Relaxed structures: Fm-3m LaBi(100) on P63/mmc GaS(0001)

6 cells of LaBi(100) on 12 of GaS(0001), with [01-3] along [11-20]; the film is strained by +4.0% and −2.9% in the plane and +0.1% along its normal. The learned potential PET-MAD placed the film on the substrate, for up to three pairs of terminations. DFT then relaxed up to 6 Å on each side of the interface, with the rest of the substrate held and the rest of the film rigid, and the same atoms of each slab alone.

The interface (24 Bi, 72 Ga, 24 La and 72 S atoms), relaxed in r2SCAN+rVV10:
192
Lattice="-10.7352 0 0 3.5784 -12.3959 0 0 0 48" pbc="T T F"
S -7.157 -10.327 7.385
S -3.578 -10.327 7.385
S 0 -10.327 7.385
S -5.367 -7.228 7.385
S -1.789 -7.228 7.385
S 1.789 -7.228 7.385
S -7.157 -4.129 7.385
S -3.578 -4.129 7.385
S 0 -4.129 7.385
S -8.946 -1.03 7.385
S -5.367 -1.03 7.385
S -1.789 -1.03 7.385
Ga -5.368 -11.36 8.465
Ga -1.789 -11.36 8.465
Ga 1.789 -11.36 8.465
Ga -7.157 -8.261 8.465
Ga -3.578 -8.261 8.465
Ga 0 -8.261 8.465
Ga -8.946 -5.162 8.465
Ga -5.368 -5.162 8.465
Ga -1.789 -5.162 8.465
Ga -7.157 -2.063 8.465
Ga -3.579 -2.063 8.465
Ga 0 -2.063 8.465
Ga -5.366 -11.363 10.911
Ga -1.787 -11.363 10.911
Ga 1.791 -11.363 10.911
Ga -7.155 -8.264 10.911
Ga -3.576 -8.264 10.911
Ga 0.002 -8.264 10.911
Ga -8.944 -5.165 10.911
Ga -5.366 -5.165 10.911
Ga -1.787 -5.165 10.911
Ga -7.155 -2.067 10.911
Ga -3.576 -2.067 10.911
Ga 0.002 -2.067 10.911
S -7.157 -10.33 11.987
S -3.578 -10.33 11.987
S 0 -10.33 11.987
S -5.368 -7.231 11.987
S -1.789 -7.231 11.987
S 1.789 -7.231 11.987
S -7.157 -4.132 11.987
S -3.578 -4.132 11.987
S 0 -4.132 11.987
S -8.946 -1.033 11.987
S -5.368 -1.033 11.987
S -1.789 -1.033 11.987
S -5.368 -11.363 15.139
S -1.789 -11.363 15.139
S 1.789 -11.363 15.139
S -7.157 -8.264 15.139
S -3.578 -8.264 15.139
S 0 -8.264 15.139
S -8.946 -5.165 15.139
S -5.368 -5.165 15.139
S -1.789 -5.165 15.139
S -7.157 -2.066 15.139
S -3.578 -2.066 15.139
S 0 -2.066 15.139
Ga -7.157 -10.33 16.212
Ga -3.578 -10.33 16.212
Ga 0 -10.33 16.212
Ga -5.368 -7.231 16.212
Ga -1.789 -7.231 16.212
Ga 1.789 -7.231 16.212
Ga -7.157 -4.132 16.212
Ga -3.578 -4.132 16.212
Ga 0 -4.132 16.212
Ga -8.946 -1.033 16.212
Ga -5.368 -1.033 16.212
Ga -1.789 -1.033 16.212
Ga -7.157 -10.33 18.649
Ga -3.578 -10.33 18.649
Ga 0 -10.33 18.649
Ga -5.368 -7.231 18.649
Ga -1.789 -7.231 18.649
Ga 1.789 -7.231 18.649
Ga -7.157 -4.132 18.649
Ga -3.578 -4.132 18.649
Ga 0 -4.132 18.649
Ga -8.946 -1.033 18.649
Ga -5.368 -1.033 18.649
Ga -1.789 -1.033 18.649
S -5.368 -11.363 19.723
S -1.789 -11.363 19.723
S 1.789 -11.363 19.723
S -7.157 -8.264 19.723
S -3.578 -8.264 19.723
S 0 -8.264 19.723
S -8.946 -5.165 19.723
S -5.368 -5.165 19.723
S -1.789 -5.165 19.723
S -7.157 -2.066 19.723
S -3.578 -2.066 19.723
S 0 -2.066 19.723
S -7.157 -10.33 22.874
S -3.578 -10.33 22.874
S 0 -10.33 22.874
S -5.368 -7.231 22.874
S -1.789 -7.231 22.874
S 1.789 -7.231 22.874
S -7.157 -4.132 22.874
S -3.578 -4.132 22.874
S 0 -4.132 22.874
S -8.946 -1.033 22.874
S -5.368 -1.033 22.874
S -1.789 -1.033 22.874
Ga -1.795 -11.359 23.933
Ga 1.79 -11.363 23.92
Ga -7.163 -8.26 23.908
Ga -5.367 -5.166 23.932
Ga -7.161 -2.064 23.935
Ga -3.57 -2.07 23.939
Ga -5.363 -11.367 23.967
Ga -3.573 -8.263 23.964
Ga 0.003 -8.265 23.959
Ga -8.94 -5.168 23.96
Ga -1.794 -5.162 23.952
Ga -0.003 -2.067 23.962
Ga 1.791 -11.363 26.324
Ga -7.167 -8.261 26.303
Ga -5.368 -5.169 26.35
Ga -5.372 -11.367 26.434
Ga -1.787 -11.368 26.351
Ga 0.016 -8.275 26.408
Ga -3.573 -8.249 26.426
Ga -8.927 -5.169 26.408
Ga -1.799 -5.156 26.398
Ga -7.154 -2.071 26.355
Ga -3.563 -2.073 26.364
Ga -0.014 -2.073 26.421
S 0.007 -10.373 27.435
S -7.178 -10.301 27.419
S -5.409 -7.24 27.431
S -5.355 -1.039 27.392
S -3.562 -10.33 27.516
S -1.76 -7.211 27.51
S 1.821 -7.249 27.477
S 0.006 -4.154 27.499
S -7.121 -4.115 27.455
S -3.614 -4.128 27.489
S -8.941 -1.061 27.514
S -1.806 -0.994 27.48
Bi -6.491 -11.171 30.812
Bi 0.063 -9.095 30.817
Bi -4.098 -7.034 30.798
Bi -8.308 -4.972 30.811
Bi -1.728 -2.908 30.802
Bi -5.917 -0.838 30.814
La 0.965 -12.208 30.868
La -3.232 -10.14 30.886
La -7.414 -8.059 30.858
La -0.841 -6.011 30.855
La -4.993 -3.94 30.865
La -9.17 -1.856 30.874
Bi 0.955 -12.2 34.127
La -6.496 -11.17 34.113
Bi -3.222 -10.133 34.148
La 0.058 -9.101 34.113
Bi -7.395 -8.069 34.123
La -4.11 -7.035 34.106
Bi -0.836 -6.002 34.13
La -8.292 -4.97 34.108
Bi -5.008 -3.936 34.127
La -1.729 -2.903 34.104
Bi -9.183 -1.872 34.141
La -5.907 -0.836 34.12
Bi -6.508 -11.168 37.401
Bi 0.053 -9.102 37.401
Bi -4.122 -7.036 37.401
Bi -8.297 -4.97 37.401
Bi -1.737 -2.904 37.401
Bi -5.911 -0.838 37.401
La 0.961 -12.2 37.465
La -3.214 -10.134 37.465
La -7.388 -8.068 37.465
La -0.828 -6.002 37.465
La -5.003 -3.936 37.465
La -9.178 -1.87 37.465
La -6.503 -11.161 40.608
La 0.058 -9.095 40.608
La -4.117 -7.029 40.608
La -8.292 -4.963 40.608
La -1.732 -2.897 40.608
La -5.907 -0.831 40.608
Bi 0.95 -12.195 40.757
Bi -3.224 -10.129 40.757
Bi -7.399 -8.063 40.757
Bi -0.839 -5.997 40.757
Bi -5.014 -3.931 40.757
Bi -9.188 -1.865 40.757

The strained slab of Fm-3m LaBi(100) alone (24 Bi and 24 La atoms), relaxed in r2SCAN+rVV10:
48
Lattice="-10.7352 0 0 3.5784 -12.3959 0 0 0 23.04" pbc="T T F"
Bi -6.505 -11.162 6.511
Bi 0.056 -9.096 6.511
Bi -4.119 -7.03 6.511
Bi -8.294 -4.964 6.511
Bi -1.733 -2.898 6.511
Bi -5.908 -0.832 6.511
La 0.952 -12.195 6.673
La -3.223 -10.129 6.673
La -7.398 -8.063 6.673
La -0.838 -5.997 6.673
La -5.012 -3.931 6.673
La -9.187 -1.865 6.673
Bi 0.953 -12.2 9.903
La -6.501 -11.166 9.861
Bi -3.222 -10.134 9.903
La 0.059 -9.1 9.861
Bi -7.397 -8.068 9.903
La -4.116 -7.034 9.861
Bi -0.836 -6.002 9.903
La -8.29 -4.968 9.861
Bi -5.011 -3.936 9.903
La -1.73 -2.902 9.861
Bi -9.186 -1.87 9.903
La -5.905 -0.836 9.861
La 0.962 -12.207 13.218
Bi -6.508 -11.175 13.154
La -3.213 -10.141 13.218
Bi 0.053 -9.11 13.154
La -7.388 -8.075 13.218
Bi -4.122 -7.043 13.154
La -0.828 -6.009 13.218
Bi -8.297 -4.978 13.154
La -5.003 -3.943 13.218
Bi -1.736 -2.912 13.154
La -9.177 -1.877 13.218
Bi -5.911 -0.846 13.154
La -6.503 -11.169 16.361
La 0.058 -9.103 16.361
La -4.117 -7.037 16.361
La -8.292 -4.971 16.361
La -1.731 -2.905 16.361
La -5.906 -0.839 16.361
Bi 0.951 -12.203 16.51
Bi -3.224 -10.136 16.51
Bi -7.399 -8.07 16.51
Bi -0.839 -6.005 16.51
Bi -5.013 -3.939 16.51
Bi -9.188 -1.872 16.51
